Relaxed point defects in PbHfO3 (Pbam)

Each is one defect in a periodic cell, named by the atoms that it adds and removes. Nearby atoms may have rearranged, and its site needn't be the most stable one. Unless it was free, the lattice is the bulk crystal's, which may come from another functional.

One O vacancy (Hf16O47Pb16), relaxed in r2SCAN:
79
Lattice="-5.8695 0 8.1867 0 0 16.3734 0 11.734 0" pbc="T T T"
O -0.153 8.637 1.868
Hf -1.404 10.258 2.051
O 0 0 2.182
Pb -1.133 7.094 3.857
Pb -1.755 1.359 4.126
O -1.439 4.104 4.073
O -1.597 10.02 4.096
O -2.94 0.006 5.823
O 0 5.867 5.79
O 0 0 5.983
Hf -1.512 4.397 6.116
O -2.989 5.803 6.067
Hf -4.327 7.319 6.144
Hf -1.398 10.249 6.13
O -2.789 2.812 6.382
O -0.087 8.737 6.447
O -3.091 8.927 6.381
Pb -4.619 4.39 8.125
Pb -4.128 10.316 8.125
O -4.154 1.167 8.191
Pb -1.707 1.536 8.165
O -1.21 4.728 8.191
O -4.7 6.989 8.21
Pb -1.177 7.388 8.164
O -1.736 10.611 8.183
O -2.771 2.808 10.041
O -0.141 8.693 9.997
O -3.052 8.93 9.957
O -5.717 3.097 10.054
Hf -4.466 1.476 10.237
Hf -1.518 4.424 10.232
Hf -4.28 7.435 10.205
Hf -1.401 10.292 10.232
O -2.997 5.843 10.349
O 0 0 10.383
O 0 5.867 10.564
O -2.949 11.724 10.576
Pb -4.737 4.64 12.044
Pb -1.801 1.506 12.251
O -4.273 1.714 12.283
O -1.33 4.099 12.29
Pb -1.154 7.342 12.327
O -4.431 7.63 12.259
O -1.595 9.937 12.275
Pb -4.115 10.375 12.313
O 0 5.867 14.012
O -2.93 11.728 14.01
O 0 0 14.229
Hf -4.472 1.485 14.317
Hf -1.542 4.415 14.331
O -2.881 5.931 14.253
Hf -4.357 7.337 14.303
Hf -1.41 10.269 14.315
O -0.162 8.656 14.53
O -2.779 2.807 14.567
O -5.782 2.997 14.634
O -3.081 8.922 14.569
Pb -1.741 1.418 16.312
Pb -1.25 7.344 16.311
O -4.133 1.123 16.37
Pb -4.693 4.346 16.351
O -1.17 4.745 16.397
O -4.66 7.006 16.377
Pb -4.163 10.198 16.351
O -1.715 10.567 16.378
O -2.817 2.804 18.143
O -5.728 3.041 18.184
O -3.099 8.926 18.228
Hf -4.468 1.442 18.419
Hf -1.59 4.299 18.392
Hf -4.352 7.31 18.418
O -2.872 5.891 18.536
O -2.921 0.01 18.763
Pb -4.069 10.228 20.438
O -4.275 1.797 20.462
Pb -4.716 4.392 20.514
O -4.54 7.635 20.476
Hf -4.46 1.465 22.502
O -5.707 3.078 22.717
